Relaxed structures: Fd-3m ScNi2(100) on Pnma Ni2Ge(001)

3 cells of ScNi2(100) on 4 of Ni2Ge(001), with [011] along [100]; the film is strained by +4.6% and +4.4% in the plane and −4.5% along its normal. The learned potential PET-MAD placed the film on the substrate, for up to three pairs of terminations. DFT then relaxed up to 6 Å on each side of the interface, with the rest of the substrate held and the rest of the film rigid, and the same atoms of each slab alone.

The interface (32 Ge, 106 Ni and 21 Sc atoms), relaxed in r2SCAN+rVV10:
159
Lattice="0 5.0554 0 -15.1469 0 0 0 0 38.4" pbc="T T F"
Ge -12.308 0.935 6.857
Ge -8.521 0.935 6.857
Ge -4.734 0.935 6.857
Ge -0.948 0.935 6.857
Ni -12.308 3.397 7.304
Ni -8.522 3.397 7.304
Ni -4.735 3.397 7.304
Ni -0.948 3.397 7.304
Ni -14.201 1.75 8.04
Ni -10.414 1.75 8.04
Ni -6.628 1.75 8.04
Ni -2.841 1.75 8.04
Ge -14.201 4.139 8.361
Ge -10.414 4.139 8.361
Ge -6.628 4.139 8.361
Ge -2.841 4.139 8.361
Ni -12.307 0.259 9.213
Ni -8.52 0.259 9.213
Ni -4.733 0.259 9.213
Ni -0.946 0.259 9.213
Ni -12.306 2.771 9.731
Ni -8.52 2.771 9.731
Ni -4.733 2.771 9.731
Ni -0.946 2.771 9.731
Ge -14.2 1.485 10.398
Ge -10.414 1.485 10.398
Ge -6.627 1.485 10.398
Ge -2.84 1.485 10.398
Ni -14.201 4.196 10.762
Ni -10.414 4.196 10.762
Ni -6.628 4.196 10.762
Ni -2.841 4.196 10.762
Ni -12.307 0.862 11.668
Ni -8.521 0.862 11.668
Ni -4.734 0.862 11.668
Ni -0.947 0.862 11.668
Ge -12.307 3.592 12.031
Ge -8.52 3.592 12.031
Ge -4.733 3.592 12.031
Ge -0.947 3.592 12.031
Ni -14.2 2.302 12.713
Ni -10.414 2.302 12.713
Ni -6.627 2.302 12.713
Ni -2.84 2.302 12.713
Ni -14.2 4.83 13.309
Ni -10.414 4.83 13.309
Ni -6.627 4.83 13.309
Ni -2.84 4.83 13.309
Ge -12.307 1.064 13.992
Ge -8.52 1.064 13.992
Ge -4.733 1.064 13.992
Ge -0.947 1.064 13.992
Ni -12.307 3.397 14.373
Ni -8.52 3.397 14.373
Ni -4.733 3.397 14.373
Ni -0.947 3.397 14.373
Ni -14.208 1.676 15.204
Ni -10.405 1.676 15.204
Ni -6.628 1.668 15.259
Ni -2.839 1.668 15.26
Ge -14.209 3.992 15.605
Ge -10.405 3.992 15.605
Ge -6.623 3.997 15.661
Ge -2.844 3.997 15.661
Ni -12.307 0.23 16.266
Ni -8.51 0.25 16.29
Ni -4.734 0.243 16.313
Ni -0.957 0.249 16.29
Ni -12.308 2.743 16.832
Ni -8.513 2.789 16.91
Ni -4.734 2.755 16.862
Ni -0.956 2.789 16.91
Ge -14.15 1.412 17.513
Ge -10.466 1.412 17.513
Ge -6.608 1.499 17.645
Ge -2.861 1.5 17.645
Ni -14.121 4.141 17.902
Ni -10.495 4.141 17.902
Ni -6.531 4.17 18.025
Ni -2.938 4.17 18.025
Ni -8.555 0.984 18.799
Ni -0.915 0.984 18.799
Ni -12.308 0.706 18.852
Ni -4.735 0.881 18.866
Ge -8.569 3.644 19.256
Ge -0.901 3.644 19.256
Ni -14.006 2.306 19.649
Ni -10.611 2.306 19.649
Ge -4.735 3.741 19.794
Ni -6.718 2.383 19.98
Ni -2.751 2.383 19.981
Ge -12.309 3.758 20.027
Ni -14.306 4.924 20.207
Ni -10.31 4.924 20.207
Ni -6.857 5.036 20.369
Ni -2.614 5.036 20.369
Sc -4.736 1.229 21.327
Sc -9.067 1.595 21.358
Sc -0.403 1.593 21.358
Sc -12.308 1.162 21.892
Ni -8.416 3.956 21.907
Ni -1.056 3.954 21.906
Ni -13.63 3.587 22.02
Ni -10.989 3.587 22.019
Ni -5.984 3.604 22.099
Ni -3.488 3.604 22.099
Sc -6.99 1.038 23.063
Sc -2.481 1.038 23.063
Ni -14.844 5.001 23.598
Ni -9.776 5.002 23.598
Ni -14.91 2.495 23.699
Ni -9.71 2.496 23.699
Ni -4.736 4.837 23.75
Ni -4.736 2.382 23.764
Sc -12.31 3.704 24.244
Sc -7.341 3.602 24.488
Sc -2.131 3.602 24.489
Ni -13.572 1.173 25.233
Ni -11.048 1.173 25.233
Ni -8.531 1.134 25.286
Ni -0.942 1.134 25.287
Ni -5.981 1.118 25.375
Ni -3.492 1.118 25.374
Sc -14.743 3.704 26.074
Sc -9.875 3.704 26.074
Sc -4.736 3.67 26.117
Ni -12.311 2.414 26.902
Ni -7.262 2.414 26.902
Ni -2.213 2.414 26.902
Ni -12.311 4.941 26.902
Ni -7.262 4.941 26.902
Ni -2.213 4.941 26.902
Sc -14.83 1.149 27.729
Sc -9.781 1.149 27.729
Sc -4.732 1.149 27.729
Ni -13.556 3.678 28.542
Ni -11.059 3.678 28.535
Ni -8.507 3.678 28.542
Ni -6.01 3.678 28.535
Ni -3.458 3.678 28.542
Ni -0.961 3.678 28.535
Sc -12.305 1.149 29.332
Sc -7.256 1.149 29.332
Sc -2.207 1.149 29.332
Ni -14.833 2.41 30.116
Ni -9.784 2.41 30.116
Ni -4.735 2.41 30.116
Ni -14.833 4.943 30.117
Ni -9.784 4.943 30.117
Ni -4.735 4.943 30.117
Sc -12.299 3.677 31.019
Sc -7.25 3.677 31.019
Sc -2.201 3.677 31.019
Ni -13.473 1.147 31.566
Ni -11.133 1.148 31.574
Ni -8.424 1.147 31.566
Ni -6.084 1.148 31.574
Ni -3.375 1.147 31.566
Ni -1.035 1.148 31.574

The strained slab of Fd-3m ScNi2(100) alone (42 Ni and 21 Sc atoms), relaxed in r2SCAN+rVV10:
63
Lattice="0 5.0554 0 -15.1469 0 0 0 0 24" pbc="T T F"
Sc -4.745 0.978 6.912
Sc -14.802 1.165 6.922
Sc -9.814 1.317 6.915
Ni -3.406 3.669 7.649
Ni -13.496 3.664 7.659
Ni -11.131 3.66 7.66
Ni -8.448 3.657 7.66
Ni -6.076 3.668 7.65
Ni -1.03 3.669 7.66
Sc -12.307 1.145 8.54
Sc -7.27 1.144 8.514
Sc -2.212 1.139 8.509
Ni -4.738 2.35 9.135
Ni -9.79 4.982 9.137
Ni -14.838 2.393 9.174
Ni -9.79 2.422 9.204
Ni -4.741 4.911 9.204
Ni -14.832 4.954 9.167
Sc -12.313 3.674 10.045
Sc -7.261 3.674 10.037
Sc -2.216 3.669 10.034
Ni -8.537 1.146 10.849
Ni -3.489 1.142 10.85
Ni -0.941 1.144 10.85
Ni -13.589 1.147 10.855
Ni -11.036 1.146 10.857
Ni -5.988 1.144 10.852
Sc -14.84 3.677 11.666
Sc -9.785 3.685 11.665
Sc -4.737 3.667 11.667
Ni -12.313 2.413 12.465
Ni -7.264 2.413 12.465
Ni -2.215 2.413 12.465
Ni -12.313 4.941 12.465
Ni -7.264 4.941 12.465
Ni -2.215 4.941 12.465
Sc -14.833 1.149 13.292
Sc -9.784 1.149 13.292
Sc -4.735 1.149 13.292
Ni -13.558 3.677 14.105
Ni -11.061 3.677 14.098
Ni -8.509 3.677 14.105
Ni -6.012 3.677 14.098
Ni -3.46 3.677 14.105
Ni -0.963 3.677 14.098
Sc -12.307 1.148 14.895
Sc -7.258 1.148 14.895
Sc -2.209 1.148 14.895
Ni -14.835 2.409 15.679
Ni -9.786 2.409 15.679
Ni -4.737 2.409 15.679
Ni -14.836 4.942 15.68
Ni -9.787 4.942 15.68
Ni -4.738 4.942 15.68
Sc -12.302 3.676 16.582
Sc -7.253 3.676 16.582
Sc -2.204 3.676 16.582
Ni -13.476 1.147 17.129
Ni -11.135 1.147 17.137
Ni -8.427 1.147 17.129
Ni -6.086 1.147 17.137
Ni -3.378 1.147 17.129
Ni -1.037 1.147 17.137

The interface (32 Ge, 106 Ni and 21 Sc atoms), relaxed in r2SCAN+rVV10:
159
Lattice="0 5.0554 0 -15.1469 0 0 0 0 38.4" pbc="T T F"
Ni -14.196 1.645 6.919
Ni -10.41 1.645 6.919
Ni -6.623 1.645 6.919
Ni -2.836 1.645 6.919
Ge -14.198 4.091 7.02
Ge -10.412 4.091 7.02
Ge -6.625 4.091 7.02
Ge -2.838 4.091 7.02
Ni -12.306 0.263 7.901
Ni -8.519 0.263 7.901
Ni -4.732 0.263 7.901
Ni -0.946 0.263 7.901
Ni -12.306 2.823 8.207
Ni -8.519 2.823 8.207
Ni -4.733 2.823 8.207
Ni -0.946 2.823 8.207
Ge -14.2 1.541 9.143
Ge -10.413 1.541 9.143
Ge -6.626 1.541 9.143
Ge -2.839 1.541 9.143
Ni -14.2 4.196 9.432
Ni -10.413 4.196 9.432
Ni -6.627 4.196 9.432
Ni -2.84 4.196 9.432
Ni -12.305 0.865 10.341
Ni -8.518 0.865 10.341
Ni -4.732 0.865 10.341
Ni -0.945 0.865 10.341
Ge -12.305 3.58 10.659
Ge -8.519 3.58 10.659
Ge -4.732 3.58 10.659
Ge -0.945 3.58 10.659
Ni -14.199 2.318 11.431
Ni -10.412 2.318 11.431
Ni -6.626 2.318 11.431
Ni -2.839 2.318 11.431
Ni -14.2 4.83 11.974
Ni -10.414 4.83 11.974
Ni -6.627 4.83 11.974
Ni -2.84 4.83 11.974
Ge -12.307 1.064 12.656
Ge -8.52 1.064 12.656
Ge -4.733 1.064 12.656
Ge -0.947 1.064 12.656
Ni -12.307 3.397 13.037
Ni -8.52 3.397 13.037
Ni -4.733 3.397 13.037
Ni -0.947 3.397 13.037
Ni -14.2 1.658 13.897
Ni -10.414 1.658 13.897
Ni -6.627 1.658 13.897
Ni -2.84 1.658 13.897
Ge -14.2 3.991 14.278
Ge -10.414 3.991 14.278
Ge -6.627 3.991 14.278
Ge -2.84 3.991 14.278
Ni -8.535 0.213 14.952
Ni -4.719 0.213 14.952
Ni -12.321 0.257 14.992
Ni -0.932 0.257 14.991
Ni -8.582 2.723 15.522
Ni -4.671 2.724 15.522
Ni -12.355 2.802 15.615
Ni -0.897 2.802 15.615
Ge -6.626 1.348 16.179
Ge -14.199 1.467 16.278
Ge -10.504 1.489 16.259
Ge -2.748 1.49 16.258
Ni -6.626 4.045 16.483
Ni -14.199 4.245 16.708
Ni -10.495 4.231 16.655
Ni -2.759 4.232 16.653
Ni -8.6 0.94 17.446
Ni -4.65 0.94 17.446
Ni -12.336 0.906 17.655
Ni -0.917 0.905 17.653
Ge -8.577 3.592 17.793
Ge -4.673 3.593 17.795
Ge -12.322 3.648 18.022
Ge -0.933 3.65 18.018
Ni -6.624 2.317 18.29
Ni -10.422 2.316 18.604
Ni -2.828 2.316 18.605
Ni -14.204 2.36 18.557
Ni -6.624 4.935 18.622
Ni -10.1 4.85 19.25
Ni -3.144 4.851 19.25
Ni -14.194 4.968 19.427
Ge -8.148 1.057 19.853
Ge -5.099 1.059 19.853
Ge -11.976 1.048 20.12
Ge -1.264 1.048 20.118
Ni -7.824 3.494 20.068
Ni -5.424 3.495 20.069
Ni -11.932 3.5 20.341
Ni -1.306 3.499 20.338
Sc -14.193 2.538 21.099
Sc -9.687 2.628 21.317
Sc -3.555 2.628 21.314
Ni -10.54 5.05 21.895
Ni -7.975 5.019 21.925
Ni -5.258 5.019 21.924
Ni -2.694 5.048 21.895
Ni -12.991 4.992 21.955
Ni -0.244 4.991 21.952
Sc -6.62 2.467 22.361
Sc -11.924 2.436 22.941
Sc -1.316 2.436 22.939
Ni -14.193 1.19 23.62
Ni -9.198 1.235 23.576
Ni -4.036 1.235 23.576
Ni -14.193 3.765 23.633
Ni -9.191 3.8 23.602
Ni -4.042 3.8 23.601
Sc -6.616 5.025 24.235
Sc -11.608 4.98 24.399
Sc -1.625 4.981 24.399
Ni -7.86 2.499 25.138
Ni -5.374 2.499 25.138
Ni -10.403 2.497 25.216
Ni -2.832 2.497 25.216
Ni -12.948 2.485 25.27
Ni -0.288 2.485 25.271
Sc -14.19 5.027 26.016
Sc -9.08 5.036 26.002
Sc -4.152 5.036 26.002
Ni -11.667 1.236 26.819
Ni -6.618 1.236 26.819
Ni -1.569 1.236 26.819
Ni -11.667 3.764 26.819
Ni -6.618 3.764 26.819
Ni -1.569 3.764 26.819
Sc -14.186 2.499 27.646
Sc -9.137 2.499 27.646
Sc -4.088 2.499 27.646
Ni -12.912 5.028 28.459
Ni -10.415 5.028 28.452
Ni -7.863 5.028 28.459
Ni -5.366 5.028 28.452
Ni -2.814 5.028 28.459
Ni -0.317 5.028 28.452
Sc -11.661 2.499 29.249
Sc -6.612 2.499 29.249
Sc -1.563 2.499 29.249
Ni -14.189 1.238 30.034
Ni -9.14 1.238 30.034
Ni -4.091 1.238 30.034
Ni -14.189 3.76 30.033
Ni -9.14 3.76 30.033
Ni -4.091 3.76 30.033
Sc -11.655 5.027 30.936
Sc -6.606 5.027 30.936
Sc -1.557 5.027 30.936
Ni -12.829 2.498 31.483
Ni -10.489 2.498 31.491
Ni -7.781 2.498 31.483
Ni -5.44 2.498 31.491
Ni -2.732 2.498 31.483
Ni -0.391 2.498 31.491

The interface (32 Ge, 106 Ni and 21 Sc atoms), relaxed in r2SCAN+rVV10:
159
Lattice="0 5.0554 0 -15.1469 0 0 0 0 38.4" pbc="T T F"
Ge -12.308 0.935 6.69
Ge -8.521 0.935 6.69
Ge -4.734 0.935 6.69
Ge -0.948 0.935 6.69
Ni -12.308 3.397 7.137
Ni -8.522 3.397 7.137
Ni -4.735 3.397 7.137
Ni -0.948 3.397 7.137
Ni -14.201 1.75 7.872
Ni -10.414 1.75 7.872
Ni -6.628 1.75 7.872
Ni -2.841 1.75 7.872
Ge -14.201 4.139 8.194
Ge -10.414 4.139 8.194
Ge -6.628 4.139 8.194
Ge -2.841 4.139 8.194
Ni -12.307 0.259 9.046
Ni -8.52 0.259 9.046
Ni -4.733 0.259 9.046
Ni -0.946 0.259 9.046
Ni -12.306 2.771 9.563
Ni -8.52 2.771 9.563
Ni -4.733 2.771 9.563
Ni -0.946 2.771 9.563
Ge -14.2 1.485 10.23
Ge -10.414 1.485 10.23
Ge -6.627 1.485 10.23
Ge -2.84 1.485 10.23
Ni -14.201 4.196 10.595
Ni -10.414 4.196 10.595
Ni -6.628 4.196 10.595
Ni -2.841 4.196 10.595
Ni -12.307 0.862 11.5
Ni -8.521 0.862 11.5
Ni -4.734 0.862 11.5
Ni -0.947 0.862 11.5
Ge -12.307 3.592 11.863
Ge -8.52 3.592 11.863
Ge -4.733 3.592 11.863
Ge -0.947 3.592 11.863
Ni -14.2 2.302 12.546
Ni -10.414 2.302 12.546
Ni -6.627 2.302 12.546
Ni -2.84 2.302 12.546
Ni -14.2 4.83 13.142
Ni -10.414 4.83 13.142
Ni -6.627 4.83 13.142
Ni -2.84 4.83 13.142
Ge -12.307 1.064 13.824
Ge -8.52 1.064 13.824
Ge -4.733 1.064 13.824
Ge -0.947 1.064 13.824
Ni -12.307 3.397 14.205
Ni -8.52 3.397 14.205
Ni -4.733 3.397 14.205
Ni -0.947 3.397 14.205
Ni -14.191 1.65 15.039
Ni -10.415 1.686 15.031
Ni -2.857 1.624 15.118
Ni -6.617 1.692 15.079
Ge -2.852 4.01 15.385
Ge -14.197 3.978 15.491
Ge -10.418 3.994 15.486
Ge -6.624 4.042 15.471
Ni -12.323 0.248 16.119
Ni -8.539 0.291 16.134
Ni -0.931 0.251 16.119
Ni -4.714 0.256 16.281
Ni -0.876 2.683 16.567
Ni -12.347 2.802 16.715
Ni -8.608 2.815 16.743
Ni -4.704 2.76 16.688
Ge -10.531 1.356 17.324
Ge -14.156 1.418 17.374
Ge -6.702 1.641 17.448
Ge -2.722 1.467 17.534
Ni -2.502 4.082 17.624
Ni -6.726 4.373 17.811
Ni -10.542 4.128 17.858
Ni -14.508 4.221 17.864
Ni -12.416 0.414 18.713
Ni -8.605 1.041 18.689
Ge -4.681 3.871 18.732
Ni -4.908 1.246 18.801
Ni -0.636 1.416 19.013
Ni -13.25 2.658 19.138
Ge -8.552 3.639 19.054
Ni -10.725 2.196 19.401
Ni -2.787 0.274 19.609
Ni -2.821 2.713 19.62
Ge -0.849 3.873 19.688
Ni -6.529 3.063 20.138
Ge -11.874 3.978 20.387
Ni -14.175 4.954 20.57
Ni -9.708 4.987 20.621
Ni -8.993 2.239 20.912
Ni -4.556 4.617 20.874
Sc -6.931 0.579 20.998
Ni -4.514 2.023 21.037
Ni -14.526 2.279 20.999
Sc -11.934 1.373 21.545
Sc -1.744 1.15 21.617
Ni -3.122 3.542 22.417
Ni -10.607 3.603 22.407
Ni -13.19 3.67 22.436
Ni -0.554 3.733 22.4
Ni -5.698 3.474 22.51
Ni -8.135 3.685 22.458
Sc -14.395 1.003 23.235
Sc -9.281 1.021 23.158
Sc -4.503 0.966 23.207
Ni -1.782 2.38 24.041
Ni -11.885 4.882 24.041
Ni -1.86 4.888 24.035
Ni -6.954 2.343 24.079
Ni -11.908 2.36 24.057
Ni -6.876 4.879 24.067
Sc -4.325 3.543 24.819
Sc -14.463 3.557 24.819
Sc -9.415 3.572 24.824
Ni -3.095 1.099 25.641
Ni -13.18 1.079 25.657
Ni -10.657 1.089 25.663
Ni -8.148 1.06 25.681
Ni -5.634 1.092 25.685
Ni -0.576 1.073 25.666
Sc -11.927 3.61 26.466
Sc -6.878 3.61 26.466
Sc -1.829 3.61 26.466
Ni -14.454 2.364 27.265
Ni -9.405 2.364 27.265
Ni -4.356 2.364 27.265
Ni -14.455 4.858 27.259
Ni -9.405 4.858 27.259
Ni -4.357 4.858 27.259
Sc -11.995 1.083 28.089
Sc -6.946 1.083 28.089
Sc -1.897 1.083 28.089
Ni -13.172 3.614 28.922
Ni -10.647 3.613 28.939
Ni -8.123 3.614 28.922
Ni -5.598 3.613 28.939
Ni -3.074 3.614 28.922
Ni -0.549 3.613 28.939
Sc -14.579 1.087 29.638
Sc -9.53 1.087 29.638
Sc -4.481 1.087 29.638
Ni -11.919 2.308 30.511
Ni -6.87 2.308 30.511
Ni -1.821 2.308 30.511
Ni -11.921 4.926 30.508
Ni -6.872 4.926 30.508
Ni -1.823 4.926 30.508
Sc -14.45 3.615 31.295
Sc -9.401 3.615 31.295
Sc -4.352 3.615 31.295
Ni -13.559 1.089 31.745
Ni -8.51 1.089 31.745
Ni -3.461 1.089 31.745

The strained slab of Fd-3m ScNi2(100) alone (42 Ni and 21 Sc atoms), relaxed in r2SCAN+rVV10:
63
Lattice="0 5.0554 0 -15.1469 0 0 0 0 24" pbc="T T F"
Ni -14.456 2.017 6.718
Ni -9.406 2.017 6.718
Ni -4.357 2.016 6.718
Sc -11.934 1.081 7.163
Sc -6.884 1.077 7.163
Sc -1.836 1.075 7.162
Ni -13.246 3.613 7.969
Ni -10.615 3.613 7.968
Ni -8.197 3.611 7.969
Ni -5.566 3.611 7.968
Ni -3.148 3.612 7.968
Ni -0.517 3.612 7.967
Sc -14.46 0.963 8.826
Sc -9.411 0.963 8.826
Sc -4.361 0.962 8.827
Ni -11.93 2.364 9.536
Ni -6.881 2.362 9.535
Ni -1.832 2.362 9.535
Ni -11.93 4.884 9.521
Ni -6.881 4.882 9.523
Ni -1.832 4.882 9.522
Sc -14.455 3.532 10.387
Sc -9.406 3.533 10.388
Sc -4.357 3.532 10.388
Ni -13.177 1.083 11.194
Ni -10.692 1.083 11.209
Ni -8.128 1.083 11.194
Ni -5.643 1.083 11.209
Ni -3.078 1.083 11.194
Ni -0.594 1.083 11.209
Sc -11.931 3.617 12.004
Sc -6.882 3.617 12.004
Sc -1.833 3.617 12.004
Ni -14.457 2.372 12.803
Ni -9.408 2.372 12.803
Ni -4.359 2.372 12.803
Ni -14.458 4.866 12.796
Ni -9.409 4.866 12.796
Ni -4.36 4.866 12.796
Sc -11.998 1.091 13.627
Sc -6.949 1.091 13.627
Sc -1.9 1.091 13.627
Ni -13.175 3.621 14.459
Ni -10.65 3.62 14.476
Ni -8.126 3.621 14.459
Ni -5.601 3.62 14.476
Ni -3.077 3.621 14.459
Ni -0.552 3.62 14.476
Sc -14.582 1.094 15.176
Sc -9.533 1.094 15.176
Sc -4.485 1.094 15.176
Ni -11.922 2.316 16.049
Ni -6.873 2.316 16.049
Ni -1.824 2.316 16.049
Ni -11.924 4.934 16.045
Ni -6.875 4.934 16.045
Ni -1.826 4.934 16.045
Sc -14.453 3.622 16.833
Sc -9.404 3.622 16.833
Sc -4.355 3.622 16.833
Ni -13.562 1.097 17.282
Ni -8.513 1.097 17.282
Ni -3.464 1.097 17.282
